Relaxed structures from a DFT study of Sc(cyclo[CCHCHCHCH])Cp2 adsorbed on Sc/Si-terminated ScSi(010) (axes c < a < b)

They can include metastable forms and reference structures, such as a clean host or a free molecule. Learned potentials proposed many of the starting structures, and made any amorphous part.

A slab (C15H14Sc45Si44), relaxed in rev-vdW-DF2 with the first 44 atoms held:
118
Lattice="13.552 0 0 -4.034 11.804 0 0 0 27.5" pbc="T T F"
Sc 0.741 0.536 6
Sc 8.998 1.61 6
Sc 3.703 2.683 6
Sc 11.96 3.756 6
Sc 6.666 4.829 6
Sc 1.371 5.902 6
Sc 9.628 6.975 6
Sc 4.334 8.048 6
Sc -0.961 9.121 6
Sc 7.296 10.194 6
Sc 2.001 11.267 6
Si 3.388 0 6.562
Si 11.645 1.073 6.562
Si 6.35 2.146 6.562
Si 1.056 3.219 6.562
Si 9.313 4.292 6.562
Si 4.018 5.365 6.562
Si -1.276 6.439 6.562
Si 6.981 7.512 6.562
Si 1.686 8.585 6.562
Si 9.943 9.658 6.562
Si 4.649 10.731 6.562
Si 10.164 0 8.182
Si 4.869 1.073 8.182
Si -0.425 2.146 8.182
Si 7.832 3.219 8.182
Si 2.537 4.292 8.182
Si 10.794 5.365 8.182
Si 5.5 6.439 8.182
Si 0.205 7.512 8.182
Si 8.462 8.585 8.182
Si 3.167 9.658 8.182
Si -2.127 10.731 8.182
Sc 7.517 0.536 8.744
Sc 2.222 1.61 8.744
Sc 10.479 2.683 8.744
Sc 5.184 3.756 8.744
Sc -0.11 4.829 8.744
Sc 8.147 5.902 8.744
Sc 2.852 6.975 8.744
Sc -2.442 8.048 8.744
Sc 5.815 9.121 8.744
Sc 0.52 10.194 8.744
Sc 8.777 11.267 8.744
Sc 4.866 1.085 10.936
Sc -0.433 2.147 10.938
Sc 7.83 3.208 10.914
Sc 10.822 5.372 10.941
Sc 8.451 8.59 10.938
Sc -2.146 10.755 10.912
Sc 6.119 11.799 10.934
Sc 2.559 4.295 10.965
Sc 5.505 6.44 10.956
Sc 0.217 7.505 10.962
Sc 3.148 9.634 10.952
Si 7.504 0.521 11.494
Si 2.22 1.633 11.517
Si 10.486 2.693 11.486
Si 5.182 3.761 11.508
Si -0.084 4.822 11.515
Si 8.171 5.903 11.467
Si -2.455 8.057 11.484
Si 5.794 9.113 11.495
Si 0.512 10.209 11.482
Si 8.762 11.267 11.491
Si 2.868 6.948 11.554
Si 0.729 0.534 13.148
Si 11.941 3.782 13.137
Si 6.717 4.802 13.05
Si 4.302 8.071 13.144
Si -1.024 9.205 13.051
Si 8.991 1.608 13.152
Si 3.721 2.716 13.174
Si 1.469 5.803 13.181
Si 9.642 6.977 13.172
Si 7.275 10.181 13.168
Si 1.982 11.241 13.171
Sc 9.322 4.289 13.55
Sc 3.381 0.018 13.562
Sc 11.624 1.07 13.551
Sc 6.355 2.133 13.556
Sc 6.96 7.475 13.59
Sc 9.925 9.669 13.566
Sc 4.631 10.732 13.572
Sc 1.048 3.199 13.674
Sc -1.138 6.559 13.67
Sc 1.52 8.495 13.7
Sc 4.204 5.43 14.074
H -0.438 2.673 15.293
C 0.147 7.593 15.317
H 2.259 2.431 15.848
C 5.856 6.317 15.947
H -1.857 6.672 15.872
H 6.78 6.914 15.898
H 2.195 8.369 15.913
H 6.668 4.231 15.977
C 0.134 3.153 16.102
C 5.82 4.898 16.105
Sc 1.06 5.47 16.109
C 4.57 6.82 16.25
C -0.84 6.997 16.163
C 1.228 7.913 16.191
H 4.299 7.871 16.288
C 1.517 2.996 16.422
C 4.52 4.527 16.454
C 3.715 5.718 16.522
H 4.188 3.509 16.63
C -0.495 3.84 17.173
H 12.003 4.104 17.216
H 2.836 5.83 17.186
C -0.383 6.973 17.509
C 0.918 7.526 17.533
C 1.723 3.595 17.697
H 2.663 3.638 18.24
C 0.486 4.091 18.16
H -0.936 6.599 18.368
H 1.538 7.681 18.415
H 0.329 4.596 19.11

A slab (C15H14Sc45Si44), relaxed in rev-vdW-DF2 with the first 44 atoms held:
118
Lattice="13.552 0 0 -4.034 11.804 0 0 0 27.5" pbc="T T F"
Sc 0.741 0.536 6
Sc 8.998 1.61 6
Sc 3.703 2.683 6
Sc 11.96 3.756 6
Sc 6.666 4.829 6
Sc 1.371 5.902 6
Sc 9.628 6.975 6
Sc 4.334 8.048 6
Sc -0.961 9.121 6
Sc 7.296 10.194 6
Sc 2.001 11.267 6
Si 3.388 0 6.562
Si 11.645 1.073 6.562
Si 6.35 2.146 6.562
Si 1.056 3.219 6.562
Si 9.313 4.292 6.562
Si 4.018 5.365 6.562
Si -1.276 6.439 6.562
Si 6.981 7.512 6.562
Si 1.686 8.585 6.562
Si 9.943 9.658 6.562
Si 4.649 10.731 6.562
Si 10.164 0 8.182
Si 4.869 1.073 8.182
Si -0.425 2.146 8.182
Si 7.832 3.219 8.182
Si 2.537 4.292 8.182
Si 10.794 5.365 8.182
Si 5.5 6.439 8.182
Si 0.205 7.512 8.182
Si 8.462 8.585 8.182
Si 3.167 9.658 8.182
Si -2.127 10.731 8.182
Sc 7.517 0.536 8.744
Sc 2.222 1.61 8.744
Sc 10.479 2.683 8.744
Sc 5.184 3.756 8.744
Sc -0.11 4.829 8.744
Sc 8.147 5.902 8.744
Sc 2.852 6.975 8.744
Sc -2.442 8.048 8.744
Sc 5.815 9.121 8.744
Sc 0.52 10.194 8.744
Sc 8.777 11.267 8.744
Sc 10.156 0 10.943
Sc 2.538 4.288 10.917
Sc 5.516 6.434 10.942
Sc 0.204 7.514 10.914
Sc 8.474 8.579 10.937
Sc 3.172 9.668 10.938
Sc -2.12 10.732 10.94
Sc 4.863 1.072 10.954
Sc -0.428 2.144 10.958
Sc 7.811 3.215 10.954
Sc 10.788 5.368 10.96
Si 2.878 6.99 11.431
Si 7.509 0.532 11.511
Si 2.218 1.626 11.51
Si 10.469 2.682 11.502
Si 5.167 3.765 11.529
Si -0.134 4.814 11.486
Si 8.145 5.896 11.51
Si -2.425 8.042 11.51
Si 5.821 9.12 11.49
Si 0.528 10.177 11.521
Si 8.779 11.27 11.494
Si 1.388 5.914 12.905
Si 0.749 0.552 13.112
Si 9.65 6.983 13.123
Si 4.342 8.047 13.129
Si 8.983 1.601 13.176
Si 3.675 2.694 13.178
Si 11.941 3.749 13.175
Si 6.638 4.836 13.203
Si -0.95 9.093 13.171
Si 7.3 10.204 13.168
Si 2 11.228 13.191
Sc 11.642 1.096 13.62
Sc 6.333 2.129 13.581
Sc 9.322 4.282 13.623
Sc 6.996 7.521 13.569
Sc 9.951 9.672 13.56
Sc 4.65 10.722 13.576
Sc -0.654 11.793 13.57
Sc 3.903 5.406 13.667
Sc 1.692 8.46 13.666
Sc 1.034 3.361 13.753
Sc -1.146 6.378 13.753
H 12.438 0.33 15.468
H 8.845 5.277 15.461
H 1.102 1.771 15.61
H 10.906 6.915 15.69
C 1.742 4.792 15.818
C 0.339 5.166 15.766
C 0.396 6.615 15.824
C 2.579 5.937 15.936
C 1.739 7.077 15.939
H 2.131 3.782 15.999
H -0.454 7.283 16.015
C 12.528 1.25 16.081
Sc 12.019 3.786 16.07
C 9.737 5.049 16.08
C 0.219 1.953 16.235
H 3.643 5.945 16.21
H 2.058 8.09 16.223
C 10.783 6.006 16.29
C 9.701 4.197 17.216
C 11.76 1.479 17.253
H 9.002 3.378 17.372
H 10.773 1.066 17.454
C 0.199 2.6 17.496
C 11.377 5.735 17.547
H 0.986 3.221 17.913
H -1.347 6.277 17.996
C 12.522 2.293 18.12
C 10.697 4.634 18.116
H 12.228 2.614 19.114
H 10.892 4.212 19.095

A slab (C15H14Sc45Si44), relaxed in rev-vdW-DF2 with the first 44 atoms held:
118
Lattice="13.552 0 0 -4.034 11.804 0 0 0 27.5" pbc="T T F"
Sc 0.741 0.536 6
Sc 8.998 1.61 6
Sc 3.703 2.683 6
Sc 11.96 3.756 6
Sc 6.666 4.829 6
Sc 1.371 5.902 6
Sc 9.628 6.975 6
Sc 4.334 8.048 6
Sc -0.961 9.121 6
Sc 7.296 10.194 6
Sc 2.001 11.267 6
Si 3.388 0 6.562
Si 11.645 1.073 6.562
Si 6.35 2.146 6.562
Si 1.056 3.219 6.562
Si 9.313 4.292 6.562
Si 4.018 5.365 6.562
Si -1.276 6.439 6.562
Si 6.981 7.512 6.562
Si 1.686 8.585 6.562
Si 9.943 9.658 6.562
Si 4.649 10.731 6.562
Si 10.164 0 8.182
Si 4.869 1.073 8.182
Si -0.425 2.146 8.182
Si 7.832 3.219 8.182
Si 2.537 4.292 8.182
Si 10.794 5.365 8.182
Si 5.5 6.439 8.182
Si 0.205 7.512 8.182
Si 8.462 8.585 8.182
Si 3.167 9.658 8.182
Si -2.127 10.731 8.182
Sc 7.517 0.536 8.744
Sc 2.222 1.61 8.744
Sc 10.479 2.683 8.744
Sc 5.184 3.756 8.744
Sc -0.11 4.829 8.744
Sc 8.147 5.902 8.744
Sc 2.852 6.975 8.744
Sc -2.442 8.048 8.744
Sc 5.815 9.121 8.744
Sc 0.52 10.194 8.744
Sc 8.777 11.267 8.744
Sc 4.871 1.072 10.929
Sc -0.423 2.151 10.911
Sc 7.826 3.223 10.94
Sc 2.537 4.301 10.94
Sc 5.494 6.433 10.923
Sc 8.474 8.582 10.928
Sc 6.126 11.8 10.938
Sc 10.794 5.367 10.953
Sc 0.202 7.513 10.988
Sc 3.169 9.664 10.952
Sc -2.121 10.717 10.953
Si 7.516 0.539 11.485
Si 2.228 1.613 11.486
Si 10.47 2.677 11.467
Si 5.183 3.755 11.498
Si -0.101 4.852 11.52
Si 8.152 5.908 11.488
Si 2.829 6.981 11.53
Si -2.426 8.038 11.529
Si 5.821 9.12 11.468
Si 0.52 10.176 11.54
Si 8.772 11.264 11.483
Si 0.725 0.561 13.095
Si 11.967 3.716 13.058
Si 9.607 7.001 13.119
Si 4.374 8.036 13.07
Si 1.996 11.309 13.1
Si 8.998 1.609 13.172
Si 3.699 2.679 13.167
Si 6.675 4.833 13.169
Si 1.347 5.928 13.19
Si -0.942 9.065 13.202
Si 7.284 10.196 13.162
Sc 11.649 1.071 13.54
Sc 6.349 2.155 13.567
Sc 1.058 3.22 13.557
Sc 9.342 4.313 13.593
Sc 4.019 5.365 13.567
Sc 6.983 7.516 13.55
Sc 9.94 9.69 13.615
Sc 4.616 10.702 13.619
Sc -0.673 11.79 13.613
Sc 1.84 8.68 14.015
Sc -1.403 6.295 14.058
H 2.411 0.627 15.556
H 9.702 10.969 15.627
H 11.563 3.546 15.944
H 9.496 5.315 15.909
Sc -1.077 9.135 15.852
C 10.566 5.543 15.991
C 3.355 9.558 15.979
H 4.287 10.143 16.018
C 11.639 4.62 16.082
H 4.139 7.465 16.128
C 3.284 8.14 16.127
C 2.034 10.061 16.133
H 1.782 11.118 16.084
C -1.719 11.496 16.142
C -2.945 10.734 16.21
C 11.067 6.833 16.323
C 1.934 7.801 16.311
C 1.103 8.989 16.286
C -0.737 5.331 16.38
H 1.58 6.778 16.42
H 0.254 4.908 16.526
H 10.44 7.71 16.477
C -1.089 6.701 16.565
H -0.405 7.415 17.048
C -0.951 11.17 17.292
C -2.904 9.973 17.408
H 0.029 11.567 17.542
H 9.858 9.319 17.773
C -1.67 10.217 18.054
H -1.325 9.751 18.975

A slab (C15H14Sc45Si44), relaxed in rev-vdW-DF2 with the first 44 atoms held:
118
Lattice="13.552 0 0 -4.034 11.804 0 0 0 27.5" pbc="T T F"
Sc 0.741 0.536 6
Sc 8.998 1.61 6
Sc 3.703 2.683 6
Sc 11.96 3.756 6
Sc 6.666 4.829 6
Sc 1.371 5.902 6
Sc 9.628 6.975 6
Sc 4.334 8.048 6
Sc -0.961 9.121 6
Sc 7.296 10.194 6
Sc 2.001 11.267 6
Si 3.388 0 6.562
Si 11.645 1.073 6.562
Si 6.35 2.146 6.562
Si 1.056 3.219 6.562
Si 9.313 4.292 6.562
Si 4.018 5.365 6.562
Si -1.276 6.439 6.562
Si 6.981 7.512 6.562
Si 1.686 8.585 6.562
Si 9.943 9.658 6.562
Si 4.649 10.731 6.562
Si 10.164 0 8.182
Si 4.869 1.073 8.182
Si -0.425 2.146 8.182
Si 7.832 3.219 8.182
Si 2.537 4.292 8.182
Si 10.794 5.365 8.182
Si 5.5 6.439 8.182
Si 0.205 7.512 8.182
Si 8.462 8.585 8.182
Si 3.167 9.658 8.182
Si -2.127 10.731 8.182
Sc 7.517 0.536 8.744
Sc 2.222 1.61 8.744
Sc 10.479 2.683 8.744
Sc 5.184 3.756 8.744
Sc -0.11 4.829 8.744
Sc 8.147 5.902 8.744
Sc 2.852 6.975 8.744
Sc -2.442 8.048 8.744
Sc 5.815 9.121 8.744
Sc 0.52 10.194 8.744
Sc 8.777 11.267 8.744
Sc 4.878 1.071 10.946
Sc 7.854 3.223 10.949
Sc 5.504 6.419 10.929
Sc 0.184 7.512 10.914
Sc 8.451 8.585 10.938
Sc 3.149 9.673 10.919
Sc -2.119 10.751 10.945
Sc 6.13 11.788 10.932
Sc -0.398 2.162 10.963
Sc 2.538 4.3 10.95
Sc 10.792 5.358 10.95
Si 2.854 6.988 11.442
Si 5.791 9.105 11.44
Si 7.533 0.543 11.499
Si 2.244 1.633 11.505
Si 10.511 2.659 11.527
Si 5.182 3.747 11.497
Si -0.117 4.81 11.521
Si 8.152 5.909 11.509
Si -2.463 8.059 11.515
Si 0.509 10.193 11.5
Si 8.791 11.281 11.527
Si 1.376 5.954 13.029
Si 4.317 8.039 13.141
Si -0.997 9.107 13.149
Si 7.209 10.129 13.068
Si 2.014 11.264 13.142
Si 0.85 0.653 13.171
Si 9.035 1.594 13.197
Si 3.712 2.688 13.152
Si 11.964 3.722 13.181
Si 6.656 4.828 13.167
Si 9.629 7.009 13.199
Sc 1.674 8.582 13.527
Sc 6.371 2.143 13.562
Sc 9.318 4.307 13.579
Sc 3.987 5.368 13.579
Sc -1.259 6.418 13.578
Sc 6.961 7.511 13.564
Sc 4.641 10.711 13.563
Sc -0.64 11.762 13.649
Sc 11.731 0.935 13.703
Sc 9.884 9.805 13.668
Sc 1.079 3.396 14.055
C 8.609 11.245 15.221
H 0.085 10.538 15.356
H 9.357 9.162 15.781
H 11.986 1.528 15.865
H 2.584 5.803 15.861
H -0.088 5.966 15.872
H 4.27 1.402 15.966
C 0.482 5.039 15.987
C 1.908 4.955 16.002
Sc 1.245 0.233 16.117
C 12.371 0.523 16.117
C 9.129 10.21 16.064
C -0.497 11.085 16.12
C -0.032 3.779 16.331
H -1.086 3.541 16.446
C 2.266 3.645 16.355
C 3.709 0.643 16.515
C 1.065 2.883 16.522
H 3.281 3.283 16.482
H 0.976 2.016 17.202
H -1.503 9.373 17.15
C -1.221 10.424 17.156
C 9.151 10.637 17.419
C 12.714 0.167 17.462
C 3.078 0.811 17.776
C -1.484 11.366 18.175
H 9.475 10.043 18.269
H 12.557 0.77 18.355
H 3.033 1.733 18.351
H -2.019 11.177 19.103
